Relaxed point defects in C2B7N7 (Cm)

Each is one defect in a periodic cell, named by the atoms that it adds and removes. Nearby atoms may have rearranged, and its site needn't be the most stable one. Unless it was free, the lattice is the bulk crystal's, which may come from another functional.

One interstitial C atom (B63C19N63, charge -4), loosely relaxed in r2SCAN+rVV10:
145
Lattice="3.8211 0 7.834 -8.8023 0 4.1344 1.9105 -14.9845 3.917" pbc="T T T"
C -0.646 -0.007 1.239
N -0.582 -2.456 1.357
C -0.896 -1.219 1.941
B -0.793 -3.72 2.069
C -1.453 -1.223 3.24
N -1.308 -8.695 3.435
N -1.342 -3.741 3.398
N -4.994 -1.266 3.438
N -1.196 -6.213 3.474
B 1.799 -12.487 3.892
C -1.769 -0.011 3.869
B 1.92 -10.007 3.972
B -1.688 -2.498 4.006
B 1.929 -2.517 3.968
B -1.496 -7.484 4.13
B -5.079 -5.088 4.14
B -1.544 -4.989 4.103
B -5.211 -2.531 4.113
B -5.301 -0.005 4.096
N 1.233 -12.542 5.233
C -2.34 -0.021 5.213
N -2.444 -12.463 5.31
N 1.361 -10.035 5.3
N 1.465 -7.525 5.341
N 1.452 -5.019 5.329
N -2.25 -2.464 5.343
N 1.362 -2.506 5.298
N -2.106 -4.963 5.429
N -5.762 -2.526 5.45
N -5.856 -0.011 5.431
N -2.178 -9.972 5.454
N -5.574 -7.572 5.495
N -2.005 -7.467 5.492
N -5.632 -5.042 5.488
C 0.961 -13.776 5.831
B 0.989 -11.271 5.932
C -2.569 -1.226 5.924
B 1.036 -1.244 5.95
B -2.638 -13.71 5.988
B -2.561 -11.191 6.041
B 1.121 -8.78 5.99
B 1.182 -6.281 6.005
B 1.132 -3.765 5.974
B -5.957 -8.799 6.128
B -2.352 -8.74 6.144
B -5.87 -6.336 6.133
B -2.344 -6.238 6.117
B -5.972 -3.798 6.123
B -2.463 -3.727 6.059
B -6.077 -1.266 6.102
C 0.394 -13.785 7.127
N 0.404 -11.265 7.236
C -3.111 -1.223 7.231
N -3.149 -13.739 7.344
N 0.528 -8.773 7.29
N 0.611 -6.267 7.325
N 0.567 -3.753 7.302
N 0.471 -1.239 7.277
N -6.687 -11.25 7.402
N -3.067 -11.236 7.402
N -2.924 -6.227 7.436
N -3.024 -3.744 7.381
N -6.643 -1.26 7.434
N -6.525 -8.775 7.474
N -2.867 -8.727 7.49
N -6.463 -6.284 7.48
N -6.546 -3.773 7.458
C 3.739 -0.001 7.722
B 3.8 -2.495 7.849
B 3.746 -14.982 7.872
B 0.081 -12.504 7.858
B 3.707 -12.458 7.88
B 0.121 -10.012 7.928
B 3.833 -9.954 7.939
C -3.424 -0.007 7.857
B -3.397 -12.475 8.03
B 0.272 -7.533 7.998
B 0.32 -5.02 7.978
B -3.351 -2.497 7.995
B 0.246 -2.498 7.951
B -3.207 -9.983 8.141
B -6.777 -5.039 8.13
B -3.249 -4.998 8.073
B -6.759 -7.533 8.15
B -3.144 -7.484 8.156
N 3.162 -14.977 9.192
N -0.522 -12.569 9.172
N 3.052 -12.457 9.173
N -0.526 -10.063 9.175
N 3.119 -9.956 9.201
C -3.979 -0.004 9.214
N -0.293 -7.533 9.291
N 3.385 -7.46 9.294
N -0.223 -5.01 9.305
N 3.367 -4.959 9.267
N -3.917 -2.455 9.333
N -0.309 -2.505 9.282
N -3.965 -12.486 9.357
N -3.813 -4.96 9.398
N -3.698 -9.992 9.475
N -3.651 -7.457 9.481
C -0.753 -13.788 9.796
B 2.809 -13.708 9.833
B -0.81 -11.289 9.846
B 2.67 -11.182 9.833
B 3 -8.712 9.949
C -4.218 -1.212 9.917
B -0.627 -1.248 9.935
B -4.233 -13.73 10.016
B -0.474 -6.299 9.978
B 3.128 -6.226 9.958
B -0.528 -3.772 9.963
B -4.133 -3.723 10.041
B -4.117 -11.207 10.068
B -0.654 -8.829 10.105
B -3.988 -6.242 10.101
B -3.48 -8.73 10.355
N -2.038 -8.723 10.928
C -1.297 -13.785 11.105
N 2.221 -13.703 11.149
N 1.913 -11.164 11.055
N -1.386 -11.275 11.152
C -4.764 -1.218 11.224
N -4.802 -13.731 11.348
N -0.93 -6.311 11.332
N -1.067 -3.784 11.3
N -4.735 -11.226 11.386
N -4.531 -6.227 11.448
N -4.674 -3.744 11.373
N -4.515 -8.733 11.497
C -0.015 -9.067 11.561
B 2.034 -14.957 11.835
B -1.605 -12.479 11.82
B 1.83 -12.406 11.761
B -1.384 -9.887 11.808
B 1.479 -9.745 11.766
B -1.135 -7.77 11.902
B -4.811 -7.499 12.117
B -4.873 -4.999 12.072
N 1.484 -14.978 13.169
N -2.118 -12.543 13.199
N -1.984 -10.034 13.246
C -2.361 -13.76 13.806
B -2.32 -11.243 13.884
C -2.905 -13.775 15.121

One interstitial C atom (B63C19N63, charge +1, atomic moments summing to 0.6 μB), loosely relaxed in r2SCAN+rVV10:
145
Lattice="3.8211 0 7.834 -8.8023 0 4.1344 1.9105 -14.9845 3.917" pbc="T T T"
N -0.669 -2.448 1.351
C -0.958 -1.209 1.945
B -0.907 -3.715 2.038
C -1.518 -1.208 3.235
N -1.391 -6.225 3.387
N -1.456 -3.742 3.362
N -5.079 -1.241 3.393
B 1.841 -12.471 3.955
B 1.897 -9.984 3.976
B 1.915 -7.492 3.979
B -1.68 -4.983 4.05
B 1.911 -4.993 3.972
B -1.749 -2.493 3.993
B 1.921 -2.492 3.969
B -1.639 -9.97 4.052
B -1.645 -7.474 4.057
B -5.237 -5 4.118
B -5.283 -2.5 4.098
C 1.232 -14.975 5.178
N -2.294 -12.472 5.337
N 1.26 -12.517 5.276
N 1.335 -10.004 5.302
N 1.358 -7.498 5.309
N 1.358 -4.995 5.304
N 1.381 -2.493 5.306
N -2.196 -9.968 5.383
N -2.195 -7.464 5.391
N -5.788 -4.997 5.448
N -2.208 -4.955 5.392
N -5.803 -2.493 5.435
N -2.245 -2.45 5.353
N -5.773 -7.503 5.459
C 0.963 -13.756 5.866
C -2.478 -1.201 5.932
B -2.696 -13.674 5.977
B -2.504 -11.21 6.035
B 1.026 -11.249 5.963
B 1.079 -8.747 5.975
B 1.086 -6.246 5.972
B 1.094 -3.743 5.965
B 1.126 -1.241 5.967
B -6.045 -8.753 6.127
B -2.468 -8.715 6.054
B -6.056 -6.249 6.118
B -2.472 -6.213 6.059
B -6.068 -3.746 6.107
B -2.462 -3.703 6.065
B -6.079 -1.241 6.101
C 0.405 -13.757 7.157
N -3.16 -13.724 7.312
N 0.478 -11.224 7.286
N 0.531 -8.74 7.308
N 0.532 -6.243 7.304
N 0.526 -3.742 7.297
N 0.552 -1.245 7.302
N -6.649 -11.232 7.441
N -3.057 -11.221 7.361
N -3.026 -8.716 7.382
N -6.615 -6.244 7.446
N -3.031 -6.212 7.387
N -6.62 -3.744 7.437
N -2.966 -3.708 7.422
N -6.603 -1.242 7.44
C -2.688 -1.152 7.404
N -6.611 -8.742 7.451
C 0.121 -14.974 7.79
B 3.841 -14.975 7.89
B 0.179 -12.472 7.917
B 3.842 -9.972 7.895
B 3.826 -7.474 7.896
B 3.789 -4.981 7.887
B 0.235 -2.498 7.943
B 3.734 -2.494 7.864
B -3.427 -14.974 7.995
B -3.355 -12.466 8.02
B -3.309 -9.966 8.041
B 0.248 -9.983 7.972
B -3.304 -7.466 8.049
B 0.265 -7.492 7.975
B 0.254 -4.996 7.964
B -3.293 -4.967 8.06
B -3.144 -2.473 8.119
C -0.382 -14.975 9.149
N 3.295 -14.975 9.224
N 3.31 -12.472 9.229
N 3.289 -9.971 9.228
N 3.268 -7.467 9.225
N 3.224 -4.961 9.212
N -0.396 -2.494 9.25
N -3.913 -14.975 9.34
N -0.321 -12.515 9.275
N -0.282 -10.01 9.314
N -0.285 -7.502 9.308
N -0.302 -4.997 9.295
N -3.871 -12.473 9.359
N -3.857 -9.968 9.371
N -3.861 -7.462 9.377
N -3.863 -4.95 9.381
N -3.869 -2.429 9.376
C -0.561 -13.763 9.851
B 3.046 -13.724 9.887
B 3.026 -11.222 9.889
B 3.008 -8.72 9.892
B 2.978 -6.218 9.888
B -0.611 -3.756 9.947
B -0.793 -1.29 9.893
B -4.157 -13.724 10.021
B -0.536 -11.262 9.986
B -4.134 -11.22 10.032
B -0.553 -8.753 9.979
B -4.133 -8.716 10.039
B -0.567 -6.251 9.968
B -4.144 -6.212 10.041
B -4.171 -3.705 10.04
C -4.252 -1.209 9.981
N 2.47 -13.721 11.221
N 2.457 -11.224 11.22
N 2.454 -8.722 11.225
C -0.774 -13.813 11.322
N -1.04 -11.257 11.343
N -1.112 -8.753 11.307
N -1.126 -6.249 11.296
N -1.167 -3.745 11.272
C -4.801 -1.209 11.269
N -4.68 -13.724 11.361
N -4.684 -11.222 11.363
N -4.691 -8.721 11.367
N -4.712 -6.222 11.364
N -4.76 -3.733 11.35
C 5.623 -14.974 11.683
B 2.107 -14.975 11.779
B 2.159 -12.468 11.864
C -1.47 -14.974 11.961
C 0.01 -14.975 11.964
B -4.951 -12.474 12.026
B -1.223 -12.492 12.04
B -1.368 -9.998 11.981
B -1.394 -7.5 11.966
N 1.119 -14.975 12.979
C -2.152 -14.974 13.226
N -1.945 -12.536 13.298
N -1.936 -10.014 13.303
C -2.334 -13.756 13.901
B -2.243 -11.259 13.963
C -2.881 -13.756 15.189

One interstitial C atom (B63C19N63, charge -1, atomic moments summing to 0.5 μB), loosely relaxed in r2SCAN+rVV10:
145
Lattice="3.8211 0 7.834 -8.8023 0 4.1344 1.9105 -14.9845 3.917" pbc="T T T"
C -0.584 -0.034 1.293
N -0.591 -2.489 1.351
B -0.877 -3.734 2.036
C -0.854 -1.254 1.961
C -1.397 -1.222 3.248
N -1.444 -6.241 3.359
N -1.43 -3.751 3.363
N -4.886 -1.254 3.489
B 1.847 -12.501 3.965
B -1.719 -9.992 4.025
B 1.849 -10.001 3.965
B -1.727 -7.492 4.022
B 1.851 -7.505 3.962
B -1.711 -4.994 4.028
B 1.861 -5.002 3.962
B -1.703 -2.492 4.003
B 1.893 -2.498 3.974
B 1.948 -0.002 4.001
B -5.275 -5.001 4.108
B -5.221 -2.492 4.125
N 1.256 -12.524 5.276
N 1.278 -10.013 5.284
N 1.288 -7.509 5.289
N 1.298 -5.008 5.289
N -2.263 -2.457 5.343
N 1.332 -2.507 5.301
N 1.4 -0.005 5.331
N -2.104 -12.469 5.416
N -2.279 -9.98 5.351
N -5.839 -7.512 5.441
N -2.284 -7.479 5.35
N -5.829 -5.007 5.441
N -2.266 -4.971 5.356
N -5.792 -2.505 5.453
N -5.773 -0.005 5.463
C 0.964 -13.778 5.949
B 0.991 -11.265 5.956
B -2.461 -11.248 6.046
B 1.005 -8.763 5.953
B -2.553 -8.738 6.016
B 1.016 -6.257 5.953
B -2.547 -6.228 6.019
B 1.034 -3.752 5.957
B -2.538 -3.713 6.026
C -2.522 -1.201 5.951
B 1.086 -1.249 5.981
B -6.11 -8.767 6.108
B -6.111 -6.257 6.103
B -6.089 -3.749 6.107
B -6.05 -1.247 6.124
B -2.005 -13.729 6.243
C -0.349 -13.812 6.838
N 0.451 -11.232 7.277
N 0.448 -8.751 7.28
N 0.457 -6.256 7.281
N 0.469 -3.758 7.282
N 0.516 -1.258 7.299
C -3.052 -1.21 7.27
N -6.668 -11.247 7.446
N -3.015 -11.237 7.386
N -6.674 -8.753 7.433
N -3.099 -8.738 7.352
N -6.671 -6.256 7.432
N -3.1 -6.24 7.35
N -6.654 -3.755 7.436
N -3.088 -3.749 7.355
N -2.906 -13.736 7.451
C 1.093 -13.743 7.468
N -6.605 -1.255 7.457
C 0.201 -14.927 7.788
B 0.243 -12.531 7.926
B 3.84 -12.494 7.908
B 0.179 -10.01 7.945
B 3.774 -9.995 7.875
B 0.181 -7.507 7.948
B 3.765 -7.495 7.868
B 0.187 -5.003 7.947
B 3.776 -5.001 7.872
B 3.789 -2.51 7.854
C -3.318 -0.006 7.938
B -3.343 -9.999 8.024
B -3.373 -7.493 8.015
B -3.364 -4.993 8.017
B -3.347 -2.492 8.002
B 0.213 -2.498 7.955
B 0.293 -0.005 8.003
B -3.244 -14.973 8.07
B -3.265 -12.504 8.059
C -0.357 -14.973 9.193
N 3.223 -9.986 9.206
N 3.204 -7.485 9.197
N 3.217 -4.985 9.2
N -0.369 -12.534 9.281
N 3.329 -12.485 9.254
N -3.921 -9.988 9.35
N -0.363 -10.018 9.286
N -3.929 -7.485 9.346
N -0.369 -7.512 9.281
N -3.918 -4.977 9.348
N -0.368 -5.009 9.277
N -3.907 -2.46 9.344
N -0.345 -2.508 9.282
C -3.876 -0.006 9.288
N -0.199 -0.014 9.337
N -3.888 -12.489 9.368
C -0.618 -13.765 9.894
B 3.05 -13.739 9.923
B 2.981 -11.243 9.886
B -0.635 -8.77 9.948
B 2.931 -8.74 9.862
B -0.639 -6.259 9.944
B 2.935 -6.237 9.864
B -0.626 -3.749 9.944
B -4.129 -13.742 10.046
B -0.633 -11.282 9.951
B -4.184 -11.246 10.02
B -4.203 -8.742 10.009
B -4.198 -6.234 10.011
B -4.189 -3.724 10.018
C -4.162 -1.222 9.967
B -0.534 -1.238 9.974
C -1.142 -13.778 11.205
N 2.401 -11.233 11.201
N 2.367 -8.736 11.188
N 2.508 -13.738 11.252
N -1.177 -11.245 11.288
N -1.188 -8.755 11.282
N -4.765 -8.741 11.338
N -1.192 -6.257 11.277
N -4.757 -6.245 11.34
N -4.745 -3.76 11.341
N -1.169 -3.755 11.281
C -4.713 -1.223 11.267
N -4.659 -13.739 11.387
N -4.739 -11.24 11.352
B -1.43 -12.496 11.942
B 2.199 -12.487 11.912
B -1.462 -7.507 11.944
C -4.996 -0.013 11.934
B -1.452 -10.004 11.953
N -1.991 -12.536 13.281
N -2.008 -10.024 13.285
C -2.249 -13.772 13.899
B -2.28 -11.279 13.96
C -2.806 -13.784 15.193

One interstitial C atom (B63C19N63, charge -3, atomic moments summing to 0.7 μB), loosely relaxed in r2SCAN+rVV10:
145
Lattice="3.8211 0 7.834 -8.8023 0 4.1344 1.9105 -14.9845 3.917" pbc="T T T"
C -0.65 -0.008 1.242
N -0.577 -2.457 1.365
C -0.893 -1.219 1.946
B -0.786 -3.722 2.076
C -1.449 -1.223 3.246
N -1.335 -3.743 3.404
N -4.991 -1.264 3.44
N -1.222 -6.22 3.461
B 1.788 -12.493 3.894
C -1.77 -0.012 3.872
B 1.9 -10.008 3.968
B -1.682 -2.498 4.014
B 1.934 -2.513 3.971
B -1.546 -7.482 4.107
B -5.082 -5.076 4.145
B -1.549 -4.99 4.102
B -5.207 -2.527 4.116
B -5.299 -0.004 4.095
N 1.219 -12.544 5.233
C -2.339 -0.016 5.22
N -2.459 -12.465 5.297
N 1.336 -10.033 5.293
N 1.45 -7.523 5.338
N 1.454 -5.015 5.329
N 1.367 -2.504 5.3
N -2.258 -9.969 5.408
N -2.107 -4.966 5.429
N -2.246 -2.462 5.351
N -5.853 -0.009 5.429
N -5.594 -7.566 5.497
N -2.041 -7.47 5.469
N -5.632 -5.038 5.491
N -5.757 -2.523 5.453
C 0.951 -13.778 5.834
B 0.973 -11.272 5.929
C -2.566 -1.224 5.929
B 1.037 -1.244 5.949
B -2.643 -13.716 5.984
B -2.604 -11.202 6.02
B 1.107 -8.776 5.983
B 1.178 -6.274 6.002
B 1.136 -3.761 5.975
B -5.977 -8.791 6.134
B -2.39 -8.735 6.12
B -5.879 -6.325 6.138
B -2.35 -6.236 6.114
B -5.968 -3.791 6.127
B -2.457 -3.726 6.064
B -6.074 -1.263 6.103
C 0.384 -13.785 7.131
N 0.392 -11.258 7.236
C -3.109 -1.223 7.236
N -3.151 -13.737 7.339
N 0.523 -8.766 7.289
N 0.609 -6.26 7.323
N 0.572 -3.75 7.303
N 0.472 -1.24 7.276
N -6.702 -11.253 7.405
N -3.079 -11.234 7.386
N -2.911 -6.229 7.441
N -3.014 -3.745 7.387
N -6.64 -1.258 7.434
N -6.547 -8.773 7.473
N -2.868 -8.731 7.477
N -6.468 -6.281 7.482
N -6.538 -3.77 7.461
C 3.738 -0.007 7.725
B 3.746 -14.982 7.867
B 0.075 -12.502 7.86
B 3.711 -12.463 7.871
B 0.136 -10.006 7.931
B 3.854 -9.959 7.932
B 3.806 -2.499 7.859
C -3.422 -0.008 7.862
B -3.397 -12.478 8.023
B 0.277 -7.521 7.989
B 0.322 -5.011 7.98
B -3.346 -2.499 8.002
B 0.249 -2.496 7.955
B -3.207 -9.984 8.128
B -6.773 -7.527 8.149
B -6.775 -5.032 8.132
B -3.232 -4.997 8.082
B -3.124 -7.485 8.156
N 3.16 -14.978 9.186
N -0.513 -12.561 9.182
N 3.048 -12.461 9.161
N -0.477 -10.05 9.2
N 3.118 -9.961 9.185
C -3.976 -0.007 9.22
N -0.286 -7.519 9.287
N 3.376 -7.467 9.285
N -0.221 -5.006 9.308
N 3.374 -4.963 9.271
N -3.909 -2.458 9.341
N -0.305 -2.501 9.286
N -3.953 -12.485 9.354
N -3.787 -4.967 9.41
N -3.673 -9.996 9.473
N -3.607 -7.463 9.492
C -0.749 -13.784 9.804
B 2.804 -13.715 9.824
B 2.675 -11.191 9.808
B -0.778 -11.281 9.869
B 2.967 -8.715 9.914
C -4.215 -1.217 9.924
B -0.624 -1.247 9.938
B -4.228 -13.731 10.012
B -0.478 -6.284 9.982
B 3.119 -6.228 9.951
B -0.524 -3.766 9.967
B -4.103 -11.213 10.065
B -0.632 -8.793 10.054
B -3.955 -6.245 10.116
B -4.117 -3.727 10.05
B -3.475 -8.743 10.339
N -1.982 -8.745 10.938
N 1.913 -11.18 11.036
C -1.292 -13.785 11.113
N 2.213 -13.707 11.139
N -1.339 -11.271 11.184
N 2.428 -8.699 11.227
C -4.761 -1.222 11.23
N -4.799 -13.73 11.341
N -0.942 -6.305 11.333
N -1.062 -3.78 11.304
N -4.719 -11.228 11.382
N -4.659 -3.747 11.382
N -4.473 -8.738 11.502
N -4.505 -6.233 11.459
C -0.082 -8.994 11.591
B 1.548 -9.826 11.734
B 2.031 -14.962 11.832
B -1.589 -12.484 11.837
B 1.822 -12.426 11.753
B -1.403 -9.919 11.868
B -1.166 -7.729 11.917
B -4.789 -7.503 12.12
B -4.857 -5.001 12.079
N 1.484 -14.978 13.166
N -2.114 -12.547 13.206
N -1.998 -10.036 13.264
C -2.362 -13.769 13.813
B -2.33 -11.256 13.895
C -2.91 -13.779 15.124

One interstitial N atom (B63C18N64, charge +1), loosely relaxed in r2SCAN+rVV10:
145
Lattice="3.8211 0 7.834 -8.8023 0 4.1344 1.9105 -14.9845 3.917" pbc="T T T"
C -0.522 -0.047 1.217
N -0.611 -2.465 1.356
C -0.84 -1.253 1.949
B -0.901 -3.748 2.04
C -1.439 -1.226 3.256
N -1.444 -6.246 3.366
N -1.463 -3.756 3.354
N -4.977 -1.251 3.471
B 1.908 -10.007 4.005
B -1.714 -7.498 4.035
B 1.875 -7.507 3.992
B -1.725 -5.007 4.028
B 1.862 -5.005 3.984
B -1.741 -2.51 3.995
B 1.912 -2.501 4.001
C -1.634 -0.029 3.952
B -1.669 -9.994 4.055
B -5.296 -4.998 4.124
B -5.275 -2.498 4.128
B -5.232 0 4.144
N 1.401 -12.575 5.307
N 1.315 -10.041 5.328
N 1.296 -7.514 5.312
N 1.3 -5.005 5.31
N -2.266 -2.452 5.345
N 1.355 -2.502 5.329
N -2.221 -12.488 5.391
N -2.272 -9.989 5.364
N -2.288 -7.484 5.356
N -2.277 -4.976 5.355
N 1.498 -0.004 5.386
N -5.834 -7.507 5.467
N -5.847 -5.004 5.456
N -5.822 -2.503 5.461
N -5.757 -0.004 5.484
C 1.226 -13.846 5.813
B 1.03 -11.285 6.001
B -2.532 -11.239 6.039
B 0.993 -8.763 5.965
B -2.565 -8.739 6.02
B 1.013 -6.256 5.971
B -2.557 -6.237 6.023
B 1.043 -3.751 5.979
B -2.542 -3.733 6.029
C -2.503 -1.222 5.956
B 1.142 -1.247 6.017
B -2.494 -13.737 6.061
B -6.089 -8.759 6.14
B -6.11 -6.255 6.128
B -6.106 -3.752 6.124
B -6.039 -1.25 6.147
C 0.987 -13.906 7.236
N 0.303 -11.201 7.259
N -3.128 -8.742 7.347
N 0.358 -8.729 7.258
N 0.442 -6.243 7.294
N 0.477 -3.748 7.306
N 0.556 -1.25 7.336
C -3.041 -1.222 7.262
N -3.045 -13.737 7.391
N -3.108 -11.24 7.36
N -3.109 -6.245 7.353
N -3.085 -3.755 7.353
N -6.6 -11.249 7.469
N -6.634 -8.76 7.475
N -6.662 -6.257 7.459
N -6.661 -3.754 7.455
N -6.568 -1.255 7.489
B 3.786 -2.515 7.833
N 1.619 -12.977 7.902
B 0.018 -9.951 7.909
B 3.854 -9.997 7.918
B 0.127 -7.484 7.945
B 3.789 -7.501 7.889
B 3.777 -5.01 7.878
C -3.299 -0.014 7.921
B -3.34 -12.489 8.048
B -3.391 -9.992 8.022
B -3.389 -7.497 8.018
B -3.367 -5.005 8.02
B 0.181 -4.995 7.965
B -3.343 -2.508 7.992
B 0.223 -2.495 7.977
B 0.293 0 8.005
B -6.859 -12.504 8.09
B 0.414 -12.268 8.209
B -6.756 -0.004 8.187
C -0.286 -14.97 9.196
N -0.517 -9.993 9.249
N 3.231 -7.491 9.218
N 3.209 -4.982 9.204
N -0.467 -12.503 9.301
N 3.326 -9.994 9.261
N -0.424 -7.494 9.277
N -0.378 -4.998 9.293
N -3.902 -2.471 9.332
N -0.345 -2.499 9.302
C -3.852 -0.011 9.262
N -0.301 -0.001 9.318
N -3.864 -12.491 9.39
N 3.579 -12.485 9.378
N -3.928 -9.992 9.36
N -3.935 -7.489 9.352
N -3.919 -4.983 9.35
C -0.609 -13.752 9.897
B -0.783 -11.231 9.945
B -0.722 -8.739 9.939
B 2.988 -8.745 9.897
B 2.94 -6.244 9.874
C -4.147 -1.242 9.928
B 3.195 -13.737 9.992
B 3.15 -11.243 9.968
B -4.196 -8.743 10.025
B -4.197 -6.241 10.019
B -0.666 -6.246 9.957
B -4.189 -3.739 10.017
B -0.64 -3.747 9.961
B -0.6 -1.248 9.976
B -4.079 -13.74 10.085
B -4.151 -11.243 10.052
C -1.142 -13.774 11.193
N 2.413 -8.743 11.218
C -4.71 -1.246 11.22
N 2.545 -13.739 11.281
N -1.265 -11.226 11.283
N 2.51 -11.242 11.261
N -1.233 -8.74 11.285
N -1.208 -6.247 11.293
N -4.748 -3.762 11.343
N -1.2 -3.749 11.29
N -4.544 -13.744 11.445
N -4.651 -11.243 11.402
N -4.728 -8.745 11.365
N -4.748 -6.248 11.352
B -1.456 -12.484 11.93
B 2.217 -12.492 11.922
C -4.956 -0.038 11.852
B -1.498 -9.979 11.96
B -1.479 -7.494 11.962
B -4.846 -12.494 12.109
N -1.958 -12.537 13.283
N -1.997 -10.015 13.305
C -2.205 -13.776 13.873
B -2.244 -11.269 13.971
C -2.747 -13.79 15.174

One interstitial N atom (B63C18N64, charge +3), loosely relaxed in r2SCAN+rVV10:
145
Lattice="3.8211 0 7.834 -8.8023 0 4.1344 1.9105 -14.9845 3.917" pbc="T T T"
C -0.393 -0.001 1.316
N -0.478 -2.443 1.418
C -0.676 -1.239 2.021
N -2.72 -0.006 2.029
B -0.805 -3.736 2.081
C -1.258 -1.213 3.34
N -1.421 -6.232 3.377
N -1.381 -3.744 3.394
N -5 -1.255 3.454
B -1.714 -9.973 4.03
B 1.892 -9.986 3.976
B -1.707 -7.483 4.039
B 1.875 -7.5 3.972
B 1.887 -5.008 3.972
B 1.93 -2.507 3.982
C -1.49 -0.001 4.033
B -5.285 -5.012 4.109
B -1.686 -5.002 4.052
B -5.275 -2.518 4.121
B -1.625 -2.519 4.058
B -5.247 0.001 4.132
N -2.297 -12.475 5.347
N 1.418 -12.54 5.329
N 1.341 -10.02 5.309
N 1.32 -7.509 5.301
N 1.328 -5.005 5.301
N 1.36 -2.505 5.306
C -2.11 -0.001 5.327
N 1.392 0.001 5.318
N -2.282 -9.975 5.354
N -5.838 -7.509 5.438
N -2.269 -7.474 5.364
N -5.83 -5.006 5.441
N -2.252 -4.967 5.372
N -2.202 -2.452 5.381
N -5.797 -2.504 5.455
N -5.752 0.001 5.468
C 1.221 -13.746 5.928
B -2.57 -11.209 6.017
B 1.088 -11.247 5.99
B 1.051 -8.753 5.969
B -2.551 -8.723 6.026
B 1.046 -6.257 5.966
B -2.539 -6.231 6.035
B 1.066 -3.76 5.965
B 1.105 -1.256 5.963
C -2.445 -1.23 5.995
B -2.579 -13.663 6.056
B -6.106 -8.755 6.106
B -6.105 -6.259 6.107
B -6.08 -3.761 6.115
B -2.517 -3.734 6.05
B -6.025 -1.253 6.134
C 0.623 -13.774 7.24
N -3.116 -11.228 7.347
N 0.505 -11.243 7.3
N 0.487 -8.752 7.293
N 0.483 -6.254 7.292
N 0.492 -3.752 7.292
N 0.513 -1.255 7.287
C -3.02 -1.219 7.281
N -3.098 -13.728 7.366
N -6.631 -11.242 7.446
N -6.654 -8.752 7.44
N -3.106 -8.729 7.354
N -6.655 -6.255 7.438
N -3.098 -6.234 7.36
N -6.631 -3.754 7.445
N -3.082 -3.747 7.366
N -6.576 -1.251 7.465
B 3.831 -12.476 7.893
B 3.788 -9.976 7.883
B 3.783 -7.484 7.887
B 3.808 -4.999 7.897
B 0.212 -2.513 7.944
C -3.295 0.001 7.931
B 0.248 0.001 7.879
C -6.796 -14.983 8.013
B -3.374 -12.464 8.032
B 0.253 -12.468 7.96
B -3.38 -9.972 8.021
B 0.213 -9.983 7.962
B -3.375 -7.484 8.025
B 0.205 -7.501 7.958
B -3.367 -5 8.03
B 0.205 -5.011 7.953
B -3.346 -2.509 8.008
B -6.854 -12.479 8.092
B -6.836 0.001 8.129
N 3.259 -12.479 9.217
N 3.228 -9.978 9.211
N 3.227 -7.475 9.216
N 3.258 -4.964 9.231
N -0.313 -12.532 9.288
N -0.353 -10.016 9.282
N -0.359 -7.509 9.282
N -0.365 -5.008 9.277
N -3.902 -2.455 9.35
N -0.377 -2.51 9.268
C -3.862 -0.002 9.266
N -0.251 0.001 9.318
N -3.895 -12.479 9.366
N -3.925 -9.977 9.352
N -3.927 -7.475 9.355
N -3.919 -4.968 9.359
C -0.545 -13.755 9.905
B 3.01 -13.727 9.876
B 2.965 -11.224 9.875
B -0.634 -8.753 9.949
B 2.95 -8.727 9.878
B -0.638 -6.261 9.946
B 2.963 -6.232 9.887
B -0.651 -3.774 9.942
B -4.121 -13.729 10.047
B -4.178 -11.222 10.026
B -0.621 -11.249 9.959
B -4.197 -8.725 10.021
B -4.194 -6.23 10.024
B -4.18 -3.731 10.031
B -0.659 -1.322 9.978
C -4.141 -1.233 9.959
C -1.117 -13.766 11.192
N 2.418 -13.727 11.201
N 2.392 -11.232 11.202
N 2.387 -8.729 11.204
N -1.183 -11.24 11.277
N -1.192 -8.751 11.275
N -1.193 -6.254 11.274
N -1.198 -3.755 11.272
C -4.649 -1.219 11.275
N -4.672 -13.732 11.377
N -4.731 -11.229 11.354
N -4.75 -8.729 11.351
N -4.742 -6.232 11.358
N -4.712 -3.743 11.368
B -1.446 -12.477 11.92
B 2.114 -12.47 11.856
B -1.463 -9.986 11.942
B -1.466 -7.501 11.942
B -4.934 -2.506 12.014
N -1.999 -12.529 13.263
N -2.013 -10.015 13.271
C -2.235 -13.753 13.871
B -2.276 -11.252 13.944
C -2.743 -13.764 15.187
